Relaxed structures: TiAl(101) on LaScO3(100) (orthorhombic perovskite structure)

The metal film is strained to fit the substrate, and the learned potential PET-MAD placed it. DFT then relaxed the substrate's upper half and the film's two nearest planes, with the rest of the film rigid.

The substrate's slab alone (24 La, 72 O and 24 Sc atoms), relaxed in r2SCAN+rVV10:
120
Lattice="-8.0714 5.6646 0 -8.0714 -11.3291 0 0 0 30.3886" pbc="T T F"
O -7.952 -10.438 5.5
O -12.227 -4.773 5.501
O -7.952 -4.773 5.5
O -4.155 -4.773 5.501
O -7.952 0.891 5.5
O -4.155 0.891 5.501
O -6.054 -7.992 6.114
O -6.054 -2.327 6.114
O -6.054 3.338 6.114
La -10.09 -5.555 6.211
La -10.09 0.109 6.211
La -2.018 0.109 6.211
Sc -7.97 -8.661 6.434
Sc -12.209 -2.997 6.433
Sc -7.97 -2.997 6.434
Sc -4.138 -2.997 6.433
Sc -7.97 2.668 6.434
Sc -4.138 2.668 6.433
O -10.089 -8.872 6.499
La -14.126 -5.694 6.536
La -6.055 -5.694 6.536
O -10.089 -3.208 6.499
La -6.055 -0.03 6.536
O -10.089 2.457 6.499
O -11.725 -6.863 7.526
O -8.454 -6.863 7.526
O -11.725 -1.199 7.526
O -8.454 -1.199 7.526
O -3.653 -1.199 7.526
O -8.454 4.466 7.526
O -7.659 -9.612 8.153
O -12.518 -3.946 8.154
O -7.659 -3.947 8.153
O -4.447 -3.946 8.154
O -7.659 1.717 8.153
O -4.447 1.719 8.154
La -10.09 -8.396 8.971
La -10.09 -2.731 8.971
La -2.019 -2.731 8.971
O -14.125 -6.23 9.076
O -6.054 -6.23 9.076
O -6.054 -0.566 9.076
Sc -12.13 -5.694 9.233
Sc -8.049 -5.694 9.234
Sc -4.059 -5.694 9.233
Sc -8.049 -0.029 9.234
Sc -4.059 -0.029 9.233
Sc -8.049 5.635 9.234
O -10.089 -5.135 9.326
O -10.089 0.529 9.326
O -2.018 0.529 9.326
La -14.125 -2.891 9.602
La -6.054 -2.891 9.602
La -6.054 2.773 9.602
O -11.69 -7.339 10.446
O -8.489 -7.339 10.446
O -11.69 -1.675 10.446
O -8.489 -1.675 10.446
O -3.618 -1.675 10.446
O -8.489 3.99 10.446
O -7.654 -10.172 10.974
O -12.525 -4.507 10.974
O -7.654 -4.507 10.974
O -4.453 -4.507 10.974
O -7.654 1.158 10.974
O -4.453 1.158 10.974
La -10.09 -5.723 11.819
La -10.09 -0.059 11.819
La -2.019 -0.059 11.819
O -6.054 -7.968 12.096
O -6.054 -2.303 12.096
O -6.054 3.361 12.096
Sc -8.095 -8.526 12.186
Sc -12.085 -2.862 12.186
Sc -8.095 -2.862 12.186
Sc -4.013 -2.862 12.186
Sc -8.095 2.803 12.186
Sc -4.014 2.803 12.186
O -10.09 -9.062 12.344
O -10.09 -3.398 12.344
O -10.09 2.267 12.344
La -14.125 -5.563 12.449
La -6.053 -5.563 12.449
La -6.053 0.101 12.449
O -11.697 -6.778 13.266
O -8.485 -6.78 13.267
O -11.697 -1.114 13.266
O -8.485 -1.116 13.267
O -3.626 -1.114 13.266
O -8.485 4.549 13.267
O -7.69 -9.697 13.892
O -12.49 -4.032 13.892
O -7.69 -4.032 13.892
O -4.419 -4.032 13.892
O -7.69 1.632 13.892
O -4.419 1.633 13.892
La -10.089 -8.527 14.883
O -14.126 -6.039 14.921
O -6.054 -6.039 14.921
La -10.089 -2.862 14.883
O -6.054 -0.375 14.921
La -10.089 2.802 14.883
Sc -12.006 -5.83 14.987
Sc -8.174 -5.83 14.986
Sc -12.006 -0.165 14.987
Sc -8.174 -0.165 14.986
Sc -3.935 -0.165 14.987
Sc -8.174 5.5 14.986
La -6.054 -8.388 15.206
La -6.054 -2.723 15.206
La -6.054 2.941 15.206
O -10.09 -5.16 15.306
O -10.09 0.505 15.306
O -2.018 0.505 15.306
O -11.988 -7.606 15.918
O -8.191 -7.606 15.918
O -11.988 -1.942 15.918
O -8.191 -1.942 15.918
O -3.917 -1.942 15.918
O -8.191 3.723 15.918

The strained film alone (40 Al and 40 Ti atoms), relaxed in r2SCAN+rVV10:
80
Lattice="-8.0714 5.6646 0 -8.0714 -11.3291 0 0 0 30.3886" pbc="T T F"
Al -10.358 -6.352 18.116
Al -8.744 -4.086 18.116
Al -14.393 -3.52 18.116
Al -7.129 -1.82 18.116
Al -12.779 -1.254 18.116
Al -5.515 0.445 18.116
Al -11.165 1.012 18.116
Al -3.901 2.711 18.116
Al -9.551 3.278 18.116
Al -7.936 5.544 18.116
Ti -9.134 -8.907 18.242
Ti -7.52 -6.641 18.242
Ti -13.17 -6.074 18.242
Ti -5.906 -4.375 18.242
Ti -11.556 -3.809 18.242
Ti -4.291 -2.109 18.242
Ti -9.941 -1.543 18.242
Ti -2.677 0.157 18.242
Ti -8.327 0.723 18.242
Ti -6.713 2.989 18.242
Al -7.597 -8.299 20.48
Ti -10.422 -8.016 20.5
Al -5.982 -6.033 20.48
Ti -8.808 -5.75 20.5
Al -11.632 -5.467 20.48
Ti -14.458 -5.184 20.5
Al -4.368 -3.767 20.48
Ti -7.194 -3.485 20.5
Al -10.018 -3.201 20.48
Ti -12.844 -2.918 20.5
Al -2.754 -1.502 20.48
Ti -5.579 -1.219 20.5
Al -8.404 -0.935 20.48
Ti -11.229 -0.652 20.5
Al -1.14 0.764 20.48
Ti -3.965 1.047 20.5
Al -6.79 1.331 20.48
Ti -9.615 1.613 20.5
Al -5.175 3.597 20.48
Ti -8.001 3.879 20.5
Ti -7.7 -9.937 22.796
Ti -6.086 -7.671 22.796
Al -8.911 -7.388 22.796
Ti -11.736 -7.104 22.796
Ti -4.472 -5.405 22.796
Al -7.297 -5.122 22.796
Ti -10.122 -4.839 22.796
Al -12.947 -4.555 22.796
Ti -2.858 -3.139 22.796
Al -5.682 -2.856 22.796
Ti -8.507 -2.573 22.796
Al -11.332 -2.29 22.796
Ti -1.243 -0.873 22.796
Al -4.068 -0.59 22.796
Ti -6.893 -0.307 22.796
Al -9.718 -0.024 22.796
Al -2.454 1.676 22.796
Ti -5.279 1.959 22.796
Al -8.104 2.242 22.796
Al -6.49 4.508 22.796
Ti -9.006 -9.02 25.104
Ti -7.392 -6.754 25.104
Al -10.217 -6.471 25.104
Ti -13.042 -6.188 25.104
Ti -5.778 -4.489 25.104
Al -8.603 -4.205 25.104
Ti -11.428 -3.922 25.104
Al -14.253 -3.639 25.104
Ti -4.164 -2.223 25.104
Al -6.988 -1.939 25.104
Ti -9.813 -1.656 25.104
Al -12.638 -1.373 25.104
Ti -2.549 0.043 25.104
Al -5.374 0.326 25.104
Ti -8.199 0.61 25.104
Al -11.024 0.893 25.104
Al -3.76 2.592 25.104
Ti -6.585 2.875 25.104
Al -9.41 3.159 25.104
Al -7.796 5.424 25.104
